Relaxed structures from a DFT study of an adlayer of HCOO on Ru(0001)

They can include metastable forms and reference structures, such as a clean host or a free molecule. Learned potentials proposed many of the starting structures, and made any amorphous part.

A slab (C7H7O14Ru64), relaxed in rev-vdW-DF2 with the first 32 atoms held:
92
Lattice="10.8425 0 0 -5.4212 9.3898 0 0 0 25" pbc="T T F"
Ru 0 1.565 6
Ru 2.711 1.565 6
Ru 5.421 1.565 6
Ru 8.132 1.565 6
Ru -1.355 3.912 6
Ru 1.355 3.912 6
Ru 4.066 3.912 6
Ru 6.777 3.912 6
Ru -2.711 6.26 6
Ru 0 6.26 6
Ru 2.711 6.26 6
Ru 5.421 6.26 6
Ru -4.066 8.607 6
Ru -1.355 8.607 6
Ru 1.355 8.607 6
Ru 4.066 8.607 6
Ru 1.355 0.783 8.138
Ru 4.066 0.783 8.138
Ru 6.777 0.783 8.138
Ru 9.487 0.783 8.138
Ru 0 3.13 8.138
Ru 2.711 3.13 8.138
Ru 5.421 3.13 8.138
Ru 8.132 3.13 8.138
Ru -1.355 5.477 8.138
Ru 1.355 5.477 8.138
Ru 4.066 5.477 8.138
Ru 6.777 5.477 8.138
Ru -2.711 7.825 8.138
Ru 0 7.825 8.138
Ru 2.711 7.825 8.138
Ru 5.421 7.825 8.138
Ru 0.011 1.564 10.282
Ru 2.717 1.564 10.276
Ru 5.425 1.562 10.28
Ru 8.139 1.561 10.279
Ru -1.35 3.912 10.278
Ru 1.355 3.908 10.272
Ru 4.066 3.906 10.272
Ru 6.786 3.9 10.266
Ru -2.704 6.261 10.261
Ru 0.006 6.258 10.276
Ru 2.72 6.265 10.267
Ru 5.427 6.253 10.258
Ru -4.058 8.608 10.28
Ru -1.353 8.602 10.281
Ru 1.359 8.603 10.278
Ru 4.071 8.611 10.272
Ru 1.352 0.789 12.333
Ru 4.066 0.752 12.331
Ru 6.797 0.797 12.328
Ru 9.523 0.777 12.33
Ru 2.72 3.14 12.323
Ru 8.114 3.115 12.326
Ru -0.006 3.166 12.33
Ru 5.39 3.158 12.326
Ru 6.771 5.446 12.271
Ru -1.357 5.47 12.326
Ru 1.399 5.507 12.322
Ru 4.09 5.481 12.274
Ru -2.74 7.796 12.327
Ru -0.017 7.839 12.332
Ru 2.722 7.82 12.324
Ru 5.433 7.776 12.315
O 4.122 0.563 14.41
O 1.166 0.826 14.41
O 9.743 0.76 14.404
O 6.908 0.977 14.404
O 7.957 2.983 14.408
O 2.878 3.182 14.401
O 5.14 3.342 14.423
O -0.079 3.401 14.399
O -1.28 5.322 14.399
O 1.611 5.691 14.408
O 5.617 7.427 14.406
O -2.966 7.603 14.408
O 2.721 7.667 14.402
O -0.141 8.005 14.405
C 0.031 0.825 14.967
C 7.425 1.982 14.969
C 3.998 3.241 14.973
C -0.667 4.37 14.96
C 2.143 6.696 14.965
C -4.085 7.438 14.965
C -0.714 8.98 14.969
H 0.026 0.867 16.073
H 7.409 1.987 16.075
H 3.987 3.229 16.08
H -0.645 4.384 16.065
H 2.119 6.712 16.072
H -4.072 7.282 16.061
H -0.71 8.979 16.075

A slab (C8H8O16Ru64), relaxed in rev-vdW-DF2 with the first 32 atoms held:
96
Lattice="10.8425 0 0 -5.4212 9.3898 0 0 0 25" pbc="T T F"
Ru 0 1.565 6
Ru 2.711 1.565 6
Ru 5.421 1.565 6
Ru 8.132 1.565 6
Ru -1.355 3.912 6
Ru 1.355 3.912 6
Ru 4.066 3.912 6
Ru 6.777 3.912 6
Ru -2.711 6.26 6
Ru 0 6.26 6
Ru 2.711 6.26 6
Ru 5.421 6.26 6
Ru -4.066 8.607 6
Ru -1.355 8.607 6
Ru 1.355 8.607 6
Ru 4.066 8.607 6
Ru 1.355 0.783 8.138
Ru 4.066 0.783 8.138
Ru 6.777 0.783 8.138
Ru 9.487 0.783 8.138
Ru 0 3.13 8.138
Ru 2.711 3.13 8.138
Ru 5.421 3.13 8.138
Ru 8.132 3.13 8.138
Ru -1.355 5.477 8.138
Ru 1.355 5.477 8.138
Ru 4.066 5.477 8.138
Ru 6.777 5.477 8.138
Ru -2.711 7.825 8.138
Ru 0 7.825 8.138
Ru 2.711 7.825 8.138
Ru 5.421 7.825 8.138
Ru 0.011 1.563 10.273
Ru 2.717 1.556 10.273
Ru 5.424 1.563 10.27
Ru 8.134 1.563 10.27
Ru -1.349 3.904 10.273
Ru 1.358 3.911 10.27
Ru 4.069 3.911 10.27
Ru 6.787 3.911 10.273
Ru -2.708 6.258 10.27
Ru 0.003 6.258 10.27
Ru 2.721 6.258 10.273
Ru 5.428 6.251 10.273
Ru -4.063 8.606 10.27
Ru -1.345 8.605 10.273
Ru 1.362 8.599 10.273
Ru 4.069 8.605 10.27
Ru 1.336 0.771 12.32
Ru 4.066 0.804 12.32
Ru 6.781 0.751 12.314
Ru 9.516 0.794 12.314
Ru 2.715 3.098 12.314
Ru 5.45 3.141 12.315
Ru 8.112 3.118 12.32
Ru 0 3.152 12.32
Ru -1.351 5.446 12.314
Ru 1.384 5.489 12.314
Ru 4.046 5.466 12.32
Ru 6.776 5.499 12.32
Ru -2.682 7.836 12.314
Ru -0.02 7.813 12.32
Ru 2.71 7.847 12.32
Ru 5.425 7.793 12.314
O 6.865 0.575 14.387
O 1.127 0.761 14.393
O 9.709 0.808 14.387
O 3.969 0.988 14.392
O 2.799 2.923 14.387
O 7.904 3.108 14.392
O 5.644 3.155 14.387
O -0.097 3.336 14.392
O -1.268 5.27 14.387
O 1.578 5.503 14.387
O 3.838 5.456 14.393
O 6.68 5.683 14.392
O 5.509 7.617 14.387
O -0.228 7.804 14.392
O -2.488 7.85 14.387
O 2.614 8.031 14.392
C -0.004 0.778 14.953
C 3.388 1.959 14.953
C 6.773 3.125 14.953
C -0.678 4.307 14.953
C 2.707 5.473 14.953
C 6.099 6.654 14.953
C -1.359 7.82 14.953
C 2.033 9.002 14.953
H -0.006 0.77 16.059
H 3.392 1.964 16.059
H 6.77 3.118 16.058
H -0.673 4.312 16.059
H 2.704 5.465 16.059
H 6.104 6.659 16.059
H -1.362 7.813 16.059
H 2.038 9.007 16.059

A slab (C8H8O16Ru64), relaxed in rev-vdW-DF2 with the first 32 atoms held:
96
Lattice="10.8425 0 0 -5.4212 9.3898 0 0 0 25" pbc="T T F"
Ru 0 1.565 6
Ru 2.711 1.565 6
Ru 5.421 1.565 6
Ru 8.132 1.565 6
Ru -1.355 3.912 6
Ru 1.355 3.912 6
Ru 4.066 3.912 6
Ru 6.777 3.912 6
Ru -2.711 6.26 6
Ru 0 6.26 6
Ru 2.711 6.26 6
Ru 5.421 6.26 6
Ru -4.066 8.607 6
Ru -1.355 8.607 6
Ru 1.355 8.607 6
Ru 4.066 8.607 6
Ru 1.355 0.783 8.138
Ru 4.066 0.783 8.138
Ru 6.777 0.783 8.138
Ru 9.487 0.783 8.138
Ru 0 3.13 8.138
Ru 2.711 3.13 8.138
Ru 5.421 3.13 8.138
Ru 8.132 3.13 8.138
Ru -1.355 5.477 8.138
Ru 1.355 5.477 8.138
Ru 4.066 5.477 8.138
Ru 6.777 5.477 8.138
Ru -2.711 7.825 8.138
Ru 0 7.825 8.138
Ru 2.711 7.825 8.138
Ru 5.421 7.825 8.138
Ru 0.004 1.562 10.272
Ru 2.717 1.564 10.268
Ru 5.424 1.558 10.27
Ru 8.135 1.564 10.276
Ru -1.351 3.912 10.275
Ru 1.359 3.908 10.268
Ru 4.078 3.914 10.276
Ru 6.786 3.902 10.271
Ru -2.7 6.258 10.27
Ru 0.009 6.253 10.269
Ru 2.715 6.252 10.275
Ru 5.421 6.264 10.274
Ru -4.061 8.604 10.273
Ru -1.355 8.597 10.271
Ru 1.359 8.603 10.275
Ru 4.067 8.608 10.27
Ru 4.068 0.74 12.313
Ru 1.356 0.816 12.315
Ru 6.801 0.786 12.322
Ru 9.462 0.78 12.322
Ru 0.02 3.119 12.318
Ru 2.754 3.14 12.314
Ru 5.419 3.098 12.32
Ru 8.151 3.157 12.328
Ru -1.355 5.471 12.323
Ru 1.365 5.477 12.324
Ru 4.094 5.489 12.319
Ru 6.752 5.466 12.308
Ru -2.747 7.815 12.32
Ru -0.023 7.828 12.317
Ru 2.697 7.79 12.323
Ru 5.427 7.856 12.32
O 4.143 0.532 14.386
O 6.998 0.808 14.394
O 9.26 0.762 14.395
O 1.276 1.032 14.386
O 0.17 3.001 14.388
O 5.247 2.973 14.397
O 2.986 3.103 14.386
O 8.269 3.364 14.399
O -1.451 5.334 14.387
O 6.552 5.431 14.39
O 4.297 5.532 14.402
O 1.463 5.617 14.388
O 2.578 7.593 14.394
O -2.991 7.859 14.39
O -0.177 7.95 14.388
O 5.591 7.991 14.398
C 4.107 2.956 14.947
C 8.129 0.777 14.957
C 0.734 2.024 14.952
C -2.012 4.355 14.952
C 5.427 5.474 14.959
C 2.002 6.611 14.95
C -4.113 7.995 14.951
C -0.722 8.938 14.952
H 4.093 2.844 16.048
H 8.129 0.765 16.062
H 0.753 2.034 16.058
H -2.011 4.363 16.058
H 5.433 5.465 16.066
H 1.976 6.621 16.056
H -4.102 8.09 16.053
H -0.718 8.942 16.058

A slab (C8H8O16Ru64), relaxed in rev-vdW-DF2 with the first 32 atoms held:
96
Lattice="10.8425 0 0 -5.4212 9.3898 0 0 0 25" pbc="T T F"
Ru 0 1.565 6
Ru 2.711 1.565 6
Ru 5.421 1.565 6
Ru 8.132 1.565 6
Ru -1.355 3.912 6
Ru 1.355 3.912 6
Ru 4.066 3.912 6
Ru 6.777 3.912 6
Ru -2.711 6.26 6
Ru 0 6.26 6
Ru 2.711 6.26 6
Ru 5.421 6.26 6
Ru -4.066 8.607 6
Ru -1.355 8.607 6
Ru 1.355 8.607 6
Ru 4.066 8.607 6
Ru 1.355 0.783 8.138
Ru 4.066 0.783 8.138
Ru 6.777 0.783 8.138
Ru 9.487 0.783 8.138
Ru 0 3.13 8.138
Ru 2.711 3.13 8.138
Ru 5.421 3.13 8.138
Ru 8.132 3.13 8.138
Ru -1.355 5.477 8.138
Ru 1.355 5.477 8.138
Ru 4.066 5.477 8.138
Ru 6.777 5.477 8.138
Ru -2.711 7.825 8.138
Ru 0 7.825 8.138
Ru 2.711 7.825 8.138
Ru 5.421 7.825 8.138
Ru 0.004 1.561 10.264
Ru 2.722 1.572 10.275
Ru 5.426 1.555 10.273
Ru 8.131 1.559 10.274
Ru -1.353 3.902 10.275
Ru 1.355 3.907 10.27
Ru 4.067 3.92 10.276
Ru 6.786 3.907 10.271
Ru -2.701 6.254 10.267
Ru 0.003 6.254 10.276
Ru 2.72 6.258 10.274
Ru 5.434 6.258 10.273
Ru -4.059 8.603 10.267
Ru -1.353 8.607 10.278
Ru 1.357 8.6 10.269
Ru 4.07 8.607 10.27
Ru 1.388 0.799 12.303
Ru 4.046 0.78 12.329
Ru 6.774 0.775 12.322
Ru 9.502 0.769 12.315
Ru -0.003 3.126 12.32
Ru 5.39 3.122 12.313
Ru 8.105 3.092 12.329
Ru 2.723 3.169 12.318
Ru -1.347 5.423 12.324
Ru 1.381 5.496 12.319
Ru 4.114 5.512 12.326
Ru 6.781 5.471 12.315
Ru -2.698 7.794 12.318
Ru -0.034 7.822 12.322
Ru 2.693 7.814 12.317
Ru 5.427 7.862 12.314
O 9.612 0.627 14.384
O 3.81 0.768 14.423
O 1.551 0.852 14.371
O 6.827 0.904 14.388
O 7.942 2.879 14.397
O 5.155 3.108 14.391
O -0.057 3.247 14.386
O 2.897 3.313 14.393
O -1.261 5.164 14.392
O 6.653 5.525 14.379
O 1.525 5.672 14.393
O 4.393 5.655 14.411
O -2.518 7.642 14.393
O 2.553 7.689 14.387
O -0.256 7.769 14.392
O 5.378 8.096 14.387
C -1.381 7.628 14.949
C 4.791 9.063 14.95
C 2.661 0.786 14.957
C 7.376 1.892 14.951
C 4.027 3.228 14.95
C -0.651 4.205 14.951
C 5.542 5.651 14.953
C 2.025 6.69 14.952
H -1.374 7.517 16.049
H 2.629 0.755 16.064
H 7.362 1.895 16.057
H 4.031 3.255 16.057
H -0.642 4.208 16.057
H 5.565 5.737 16.056
H 2.004 6.703 16.057
H 4.803 9.073 16.056

A slab (C9H9O18Ru64), relaxed in rev-vdW-DF2 with the first 32 atoms held:
100
Lattice="10.8425 0 0 -5.4212 9.3898 0 0 0 25" pbc="T T F"
Ru 0 1.565 6
Ru 2.711 1.565 6
Ru 5.421 1.565 6
Ru 8.132 1.565 6
Ru -1.355 3.912 6
Ru 1.355 3.912 6
Ru 4.066 3.912 6
Ru 6.777 3.912 6
Ru -2.711 6.26 6
Ru 0 6.26 6
Ru 2.711 6.26 6
Ru 5.421 6.26 6
Ru -4.066 8.607 6
Ru -1.355 8.607 6
Ru 1.355 8.607 6
Ru 4.066 8.607 6
Ru 1.355 0.783 8.138
Ru 4.066 0.783 8.138
Ru 6.777 0.783 8.138
Ru 9.487 0.783 8.138
Ru 0 3.13 8.138
Ru 2.711 3.13 8.138
Ru 5.421 3.13 8.138
Ru 8.132 3.13 8.138
Ru -1.355 5.477 8.138
Ru 1.355 5.477 8.138
Ru 4.066 5.477 8.138
Ru 6.777 5.477 8.138
Ru -2.711 7.825 8.138
Ru 0 7.825 8.138
Ru 2.711 7.825 8.138
Ru 5.421 7.825 8.138
Ru 0.009 1.563 10.267
Ru 2.716 1.558 10.267
Ru 5.423 1.565 10.263
Ru 8.133 1.564 10.26
Ru -1.351 3.907 10.264
Ru 1.359 3.912 10.261
Ru 4.071 3.911 10.266
Ru 6.783 3.925 10.282
Ru -2.721 6.259 10.281
Ru 0.002 6.26 10.261
Ru 2.724 6.258 10.268
Ru 5.437 6.259 10.291
Ru -4.074 8.6 10.278
Ru -1.349 8.605 10.27
Ru 1.362 8.597 10.264
Ru 4.079 8.599 10.278
Ru 6.78 0.742 12.303
Ru 1.329 0.785 12.319
Ru 4.065 0.808 12.314
Ru 9.513 0.808 12.306
Ru 2.716 3.098 12.308
Ru 5.451 3.13 12.316
Ru 8.116 3.108 12.311
Ru 0.001 3.164 12.31
Ru -1.344 5.451 12.304
Ru 1.382 5.489 12.303
Ru 4.049 5.458 12.317
Ru -2.687 7.845 12.316
Ru -0.017 7.814 12.31
Ru 2.702 7.845 12.312
Ru 6.796 5.506 12.397
Ru 5.408 7.795 12.395
O 9.69 0.932 14.341
O 7.924 2.993 14.345
O 6.86 0.547 14.366
O 1.108 0.872 14.362
O 3.963 0.99 14.376
O 2.807 2.927 14.372
O 5.664 3.057 14.359
O -0.091 3.374 14.374
O -1.257 5.297 14.359
O 3.808 5.382 14.353
O 1.555 5.499 14.366
O 6.844 5.465 14.386
O -0.204 7.809 14.371
O -2.457 7.92 14.352
O 5.352 7.856 14.389
O 2.604 8.013 14.366
C -0.025 0.968 14.925
C 3.392 1.963 14.944
C 6.796 2.945 14.924
C -0.695 4.327 14.943
C 2.684 5.418 14.928
C -1.335 7.866 14.931
C 2.055 8.994 14.942
C 7.198 5.794 15.607
C 4.984 7.518 15.605
H 4.918 6.434 15.781
H -3.605 6.879 15.794
H -0.033 1.096 16.013
H 3.401 1.971 16.048
H 6.799 2.801 16.011
H -0.746 4.316 16.045
H 2.689 5.393 16.033
H -1.345 7.864 16.036
H 2.122 9.023 16.043
O 7.432 4.991 16.504
O 4.765 8.316 16.51

A slab (C9H9O18Ru64), relaxed in rev-vdW-DF2 with the first 32 atoms held:
100
Lattice="10.8425 0 0 -5.4212 9.3898 0 0 0 25" pbc="T T F"
Ru 0 1.565 6
Ru 2.711 1.565 6
Ru 5.421 1.565 6
Ru 8.132 1.565 6
Ru -1.355 3.912 6
Ru 1.355 3.912 6
Ru 4.066 3.912 6
Ru 6.777 3.912 6
Ru -2.711 6.26 6
Ru 0 6.26 6
Ru 2.711 6.26 6
Ru 5.421 6.26 6
Ru -4.066 8.607 6
Ru -1.355 8.607 6
Ru 1.355 8.607 6
Ru 4.066 8.607 6
Ru 1.355 0.783 8.138
Ru 4.066 0.783 8.138
Ru 6.777 0.783 8.138
Ru 9.487 0.783 8.138
Ru 0 3.13 8.138
Ru 2.711 3.13 8.138
Ru 5.421 3.13 8.138
Ru 8.132 3.13 8.138
Ru -1.355 5.477 8.138
Ru 1.355 5.477 8.138
Ru 4.066 5.477 8.138
Ru 6.777 5.477 8.138
Ru -2.711 7.825 8.138
Ru 0 7.825 8.138
Ru 2.711 7.825 8.138
Ru 5.421 7.825 8.138
Ru -0.004 1.575 10.271
Ru 2.714 1.572 10.267
Ru 5.431 1.559 10.267
Ru 8.135 1.576 10.277
Ru -1.348 3.899 10.287
Ru 1.348 3.905 10.277
Ru 4.069 3.912 10.273
Ru 6.792 3.901 10.266
Ru -2.7 6.252 10.266
Ru 0.003 6.253 10.269
Ru 2.714 6.258 10.27
Ru 5.428 6.26 10.262
Ru -4.061 8.604 10.262
Ru -1.354 8.603 10.268
Ru 1.364 8.607 10.275
Ru 4.068 8.608 10.271
Ru 1.383 0.785 12.291
Ru 4.03 0.769 12.312
Ru 6.769 0.766 12.321
Ru 9.483 0.763 12.318
Ru 5.401 3.103 12.311
Ru 2.734 3.154 12.317
Ru -1.352 5.493 12.322
Ru 1.368 5.49 12.316
Ru 4.107 5.495 12.312
Ru 6.756 5.475 12.293
Ru -2.707 7.787 12.312
Ru 2.709 7.794 12.321
Ru 0.008 7.853 12.318
Ru 5.422 7.857 12.312
Ru 0.011 3.133 12.386
Ru 8.121 3.121 12.382
O 1.54 0.744 14.334
O 0.079 3.029 14.329
O 8.021 3.228 14.32
O 6.591 5.524 14.334
O 6.629 0.639 14.38
O 9.564 0.579 14.367
O 3.784 0.694 14.391
O 5.193 3.026 14.367
O 2.938 3.244 14.375
O 1.517 5.619 14.37
O 4.349 5.572 14.391
O -1.437 5.67 14.375
O -2.638 7.585 14.378
O 2.657 7.571 14.399
O 0.063 8.078 14.396
O 5.353 8.062 14.375
C 2.638 0.669 14.939
C 4.067 3.127 14.936
C 5.494 5.582 14.94
C -2.049 6.615 14.946
C 2.116 6.565 14.949
C 4.776 9.04 14.94
C 0.59 9.091 14.951
C 7.956 2.905 15.599
C 0.223 3.358 15.599
H 8.423 1.928 15.824
H -0.083 4.398 15.816
H 2.596 0.624 16.04
H 4.071 3.116 16.042
H 5.535 5.606 16.042
H -2.077 6.589 16.049
H 4.825 9.082 16.043
H 2.153 6.521 16.053
H 0.527 9.142 16.054
O 0.61 2.586 16.462
O 7.465 3.621 16.457

A slab (C9H9O18Ru64), relaxed in rev-vdW-DF2 with the first 32 atoms held:
100
Lattice="10.8425 0 0 -5.4212 9.3898 0 0 0 25" pbc="T T F"
Ru 0 1.565 6
Ru 2.711 1.565 6
Ru 5.421 1.565 6
Ru 8.132 1.565 6
Ru -1.355 3.912 6
Ru 1.355 3.912 6
Ru 4.066 3.912 6
Ru 6.777 3.912 6
Ru -2.711 6.26 6
Ru 0 6.26 6
Ru 2.711 6.26 6
Ru 5.421 6.26 6
Ru -4.066 8.607 6
Ru -1.355 8.607 6
Ru 1.355 8.607 6
Ru 4.066 8.607 6
Ru 1.355 0.783 8.138
Ru 4.066 0.783 8.138
Ru 6.777 0.783 8.138
Ru 9.487 0.783 8.138
Ru 0 3.13 8.138
Ru 2.711 3.13 8.138
Ru 5.421 3.13 8.138
Ru 8.132 3.13 8.138
Ru -1.355 5.477 8.138
Ru 1.355 5.477 8.138
Ru 4.066 5.477 8.138
Ru 6.777 5.477 8.138
Ru -2.711 7.825 8.138
Ru 0 7.825 8.138
Ru 2.711 7.825 8.138
Ru 5.421 7.825 8.138
Ru 0.008 1.566 10.266
Ru 2.719 1.571 10.28
Ru 5.421 1.554 10.268
Ru 8.135 1.564 10.266
Ru -1.35 3.914 10.274
Ru 1.363 3.908 10.278
Ru 4.069 3.906 10.276
Ru 6.783 3.906 10.265
Ru 2.713 6.247 10.267
Ru -2.698 6.259 10.267
Ru 0.002 6.264 10.277
Ru 5.422 6.263 10.269
Ru -4.06 8.604 10.271
Ru -1.35 8.6 10.272
Ru 1.351 8.598 10.269
Ru 4.072 8.607 10.257
Ru 1.349 0.81 12.311
Ru 4.073 0.791 12.323
Ru 6.813 0.766 12.305
Ru 9.466 0.771 12.306
Ru 0.007 3.111 12.318
Ru 5.434 3.079 12.312
Ru 8.145 3.15 12.318
Ru -1.364 5.465 12.329
Ru 1.361 5.497 12.32
Ru 4.104 5.47 12.307
Ru 6.754 5.465 12.309
Ru -2.741 7.826 12.318
Ru 2.722 7.785 12.297
Ru 5.428 7.846 12.313
Ru 2.708 3.17 12.385
Ru -0.04 7.833 12.368
O 7.036 0.712 14.346
O 5.454 2.82 14.349
O 2.733 7.587 14.342
O -0.034 7.891 14.329
O 9.283 0.709 14.369
O 4.216 0.926 14.365
O 1.222 0.971 14.367
O 0.051 2.897 14.38
O 2.796 3.24 14.392
O 8.249 3.323 14.381
O -1.461 5.286 14.389
O 4.313 5.412 14.352
O 6.559 5.378 14.382
O 1.49 5.705 14.356
O -2.998 7.901 14.355
O 5.582 7.924 14.38
C 8.15 0.671 14.935
C 0.578 1.893 14.939
C 4.873 1.85 14.932
C -2.037 4.309 14.949
C 5.422 5.309 14.941
C 2.124 6.642 14.924
C -4.121 7.958 14.932
C 2.591 3.656 15.624
C -0.401 7.945 15.594
H 1.57 4.025 15.825
H -1.425 7.584 15.78
H 8.126 0.601 16.035
H 0.498 1.832 16.039
H 4.953 1.802 16.026
H 5.391 5.175 16.035
H 2.149 6.637 16.025
H -4.104 8.018 16.036
H -2.05 4.314 16.054
O 3.432 3.615 16.516
O 0.343 8.323 16.489

A slab (C9H9O18Ru64), relaxed in rev-vdW-DF2 with the first 32 atoms held:
100
Lattice="10.8425 0 0 -5.4212 9.3898 0 0 0 25" pbc="T T F"
Ru 0 1.565 6
Ru 2.711 1.565 6
Ru 5.421 1.565 6
Ru 8.132 1.565 6
Ru -1.355 3.912 6
Ru 1.355 3.912 6
Ru 4.066 3.912 6
Ru 6.777 3.912 6
Ru -2.711 6.26 6
Ru 0 6.26 6
Ru 2.711 6.26 6
Ru 5.421 6.26 6
Ru -4.066 8.607 6
Ru -1.355 8.607 6
Ru 1.355 8.607 6
Ru 4.066 8.607 6
Ru 1.355 0.783 8.138
Ru 4.066 0.783 8.138
Ru 6.777 0.783 8.138
Ru 9.487 0.783 8.138
Ru 0 3.13 8.138
Ru 2.711 3.13 8.138
Ru 5.421 3.13 8.138
Ru 8.132 3.13 8.138
Ru -1.355 5.477 8.138
Ru 1.355 5.477 8.138
Ru 4.066 5.477 8.138
Ru 6.777 5.477 8.138
Ru -2.711 7.825 8.138
Ru 0 7.825 8.138
Ru 2.711 7.825 8.138
Ru 5.421 7.825 8.138
Ru 0.001 1.563 10.271
Ru 2.712 1.559 10.27
Ru 5.42 1.563 10.268
Ru 8.132 1.565 10.266
Ru -1.352 3.924 10.269
Ru 1.362 3.913 10.267
Ru 4.077 3.91 10.27
Ru 6.779 3.922 10.27
Ru -2.706 6.242 10.286
Ru -0.006 6.248 10.278
Ru 2.715 6.262 10.274
Ru 5.436 6.256 10.266
Ru -4.054 8.601 10.264
Ru -1.35 8.593 10.274
Ru 1.36 8.601 10.268
Ru 4.074 8.612 10.269
Ru 4.035 0.733 12.32
Ru 1.328 0.801 12.314
Ru 6.748 0.759 12.306
Ru 9.458 0.826 12.32
Ru 0.036 3.128 12.306
Ru 2.754 3.111 12.315
Ru 5.413 3.113 12.314
Ru 8.125 3.12 12.301
Ru 1.383 5.477 12.314
Ru 4.048 5.477 12.308
Ru -2.704 7.822 12.319
Ru 0.036 7.818 12.317
Ru 2.757 7.85 12.319
Ru 5.417 7.85 12.303
Ru -1.338 5.472 12.389
Ru 6.757 5.47 12.38
O 8.1 2.972 14.339
O -1.352 5.357 14.35
O 6.584 5.569 14.305
O 5.282 7.981 14.345
O 3.85 0.503 14.403
O 6.626 0.603 14.373
O 1.197 0.982 14.379
O 9.282 1.057 14.397
O 0.262 3.037 14.351
O 3.02 3.004 14.391
O 5.278 3.016 14.375
O 1.574 5.479 14.368
O 3.832 5.48 14.362
O -2.697 7.936 14.378
O 0.277 7.935 14.376
O 3.026 7.954 14.394
C 0.773 2.039 14.933
C 8.664 2.024 14.942
C 2.701 5.474 14.934
C 4.176 7.989 14.942
C 0.779 8.95 14.94
C 4.16 2.964 14.951
C -2.197 8.936 14.956
C 6.646 5.291 15.598
C -0.904 5.452 15.585
H -0.364 6.394 15.789
H 7.486 4.623 15.858
H 0.822 2.087 16.036
H 8.641 2.056 16.044
H 2.707 5.467 16.039
H 4.21 8.005 16.044
H 0.829 8.929 16.045
H 4.173 2.912 16.055
H -2.28 8.963 16.058
O 5.869 5.737 16.428
O -1.106 4.614 16.452

A slab (C10H10O20Ru64), relaxed in rev-vdW-DF2 with the first 32 atoms held:
104
Lattice="10.8425 0 0 -5.4212 9.3898 0 0 0 25" pbc="T T F"
Ru 0 1.565 6
Ru 2.711 1.565 6
Ru 5.421 1.565 6
Ru 8.132 1.565 6
Ru -1.355 3.912 6
Ru 1.355 3.912 6
Ru 4.066 3.912 6
Ru 6.777 3.912 6
Ru -2.711 6.26 6
Ru 0 6.26 6
Ru 2.711 6.26 6
Ru 5.421 6.26 6
Ru -4.066 8.607 6
Ru -1.355 8.607 6
Ru 1.355 8.607 6
Ru 4.066 8.607 6
Ru 1.355 0.783 8.138
Ru 4.066 0.783 8.138
Ru 6.777 0.783 8.138
Ru 9.487 0.783 8.138
Ru 0 3.13 8.138
Ru 2.711 3.13 8.138
Ru 5.421 3.13 8.138
Ru 8.132 3.13 8.138
Ru -1.355 5.477 8.138
Ru 1.355 5.477 8.138
Ru 4.066 5.477 8.138
Ru 6.777 5.477 8.138
Ru -2.711 7.825 8.138
Ru 0 7.825 8.138
Ru 2.711 7.825 8.138
Ru 5.421 7.825 8.138
Ru -0.01 1.567 10.256
Ru 2.717 1.566 10.252
Ru 5.423 1.571 10.265
Ru 8.132 1.566 10.274
Ru -1.359 3.91 10.27
Ru 1.357 3.909 10.271
Ru 4.073 3.922 10.272
Ru 6.782 3.912 10.28
Ru 2.724 6.25 10.266
Ru -2.703 6.256 10.271
Ru 0.01 6.269 10.264
Ru 5.426 6.263 10.283
Ru -4.069 8.596 10.267
Ru -1.338 8.602 10.27
Ru 1.354 8.599 10.27
Ru 4.082 8.594 10.28
Ru 1.323 0.816 12.28
Ru 4.031 0.782 12.296
Ru 6.733 0.801 12.316
Ru 9.448 0.752 12.308
Ru -0.019 3.103 12.308
Ru 2.713 3.148 12.318
Ru 5.414 3.114 12.318
Ru 1.36 5.448 12.307
Ru -1.343 5.483 12.312
Ru 6.825 5.493 12.324
Ru 2.718 7.823 12.307
Ru -2.691 7.862 12.309
Ru 8.152 3.107 12.369
Ru 4.113 5.479 12.371
Ru 0.036 7.803 12.366
Ru 5.467 7.825 12.388
O 9.22 0.575 14.334
O 3.806 0.714 14.333
O 1.159 0.962 14.306
O 5.378 2.886 14.347
O 8.151 3.099 14.342
O 1.4 5.237 14.33
O 4.158 5.525 14.316
O 7.131 5.597 14.342
O 0.033 7.819 14.311
O 2.757 7.973 14.339
O 6.494 0.929 14.367
O -0.028 2.87 14.364
O 2.619 3.334 14.378
O -1.455 5.544 14.359
O 5.506 7.876 14.36
O -2.642 8.108 14.355
C 0.54 1.878 14.913
C 5.845 1.863 14.93
C 2.001 4.299 14.926
C -2.585 5.635 14.921
C 3.243 8.986 14.918
C -2.18 9.14 14.93
C 8.315 2.907 15.635
C 4.55 5.314 15.572
C 0.376 7.635 15.579
C 5.876 7.911 15.63
H 5.509 4.783 15.676
H 1.144 6.865 15.744
H 9.117 2.204 15.907
H 0.506 1.801 16.012
H 5.714 1.795 16.021
H 1.98 4.32 16.027
H -2.586 5.737 16.018
H 6.439 7.023 15.959
H 3.185 9.014 16.017
H -2.287 9.206 16.02
O 5.587 8.801 16.414
O 7.618 3.445 16.486
O 3.873 5.681 16.518
O -0.135 8.275 16.485
